Relaxed surfaces of BaCu2 (P6/mmm)

Miller indices refer to the conventional cell with roughly a = 4.4 Å, c = 4.2 Å. A slab's termination, or an adsorbate's site, needn't be the most stable one. Unless it was free, the lattice is the bulk crystal's, which may come from another functional.

A (0001) slab (8 Ba and 16 Cu atoms), relaxed in r2SCAN+rVV10:
24
Lattice="4.3275 0 0 0 7.4955 0 0 0 33.5654" pbc="T T F"
Ba 0 0 8.169
Cu 2.164 1.268 10.11
Cu 0 2.515 10.114
Cu 0 4.981 10.114
Cu 2.164 6.227 10.11
Ba 0 0 12.335
Ba 2.164 3.748 12.308
Cu 2.164 1.252 14.57
Cu 0 2.5 14.562
Cu 0 4.996 14.562
Cu 2.164 6.244 14.57
Ba 0 0 16.791
Ba 2.164 3.748 16.775
Cu 2.164 1.248 19.004
Cu 0 2.496 18.996
Cu 0 5 18.996
Cu 2.164 6.247 19.004
Ba 2.164 3.748 21.231
Ba 0 0 21.257
Cu 2.164 1.233 23.451
Cu 0 2.479 23.455
Cu 0 5.016 23.455
Cu 2.164 6.263 23.451
Ba 2.164 3.748 25.397

A (10-12) slab (16 Ba and 32 Cu atoms), relaxed in r2SCAN+rVV10:
48
Lattice="4.3275 0 0 0 17.425 0 0 0 31.0838" pbc="T T F"
Ba 0 0.341 7.947
Cu 0 11.62 8.809
Cu 0 3.261 8.904
Cu 2.164 2.271 9.279
Cu 2.164 10.785 9.276
Ba 2.164 5.645 9.742
Ba 2.164 14.046 9.782
Cu 2.164 17.408 10.282
Cu 2.164 8.763 10.558
Cu 0 16.335 10.911
Cu 0 7.714 11.091
Ba 0 2.238 11.8
Ba 0 10.949 11.773
Cu 0 5.526 12.263
Cu 0 14.252 12.309
Cu 2.164 4.461 12.942
Cu 2.164 13.195 13.003
Ba 2.164 7.71 13.634
Ba 2.164 16.468 13.578
Cu 2.164 2.331 14.32
Cu 2.164 11.039 14.293
Cu 0 9.958 14.923
Cu 0 1.256 14.955
Ba 0 4.531 15.537
Ba 0 13.238 15.547
Cu 0 16.513 16.128
Cu 0 7.811 16.161
Cu 2.164 6.73 16.791
Cu 2.164 15.438 16.764
Ba 2.164 10.058 17.45
Ba 2.164 1.3 17.505
Cu 2.164 4.573 18.081
Cu 2.164 13.307 18.141
Cu 0 3.517 18.774
Cu 0 12.243 18.821
Ba 0 6.82 19.311
Ba 0 15.531 19.284
Cu 0 10.055 19.993
Cu 0 1.433 20.173
Cu 2.164 9.006 20.526
Cu 2.164 0.36 20.802
Ba 2.164 3.723 21.302
Ba 2.164 12.123 21.342
Cu 2.164 6.984 21.807
Cu 2.164 15.498 21.805
Cu 0 14.507 22.179
Cu 0 6.149 22.275
Ba 0 0.002 23.137
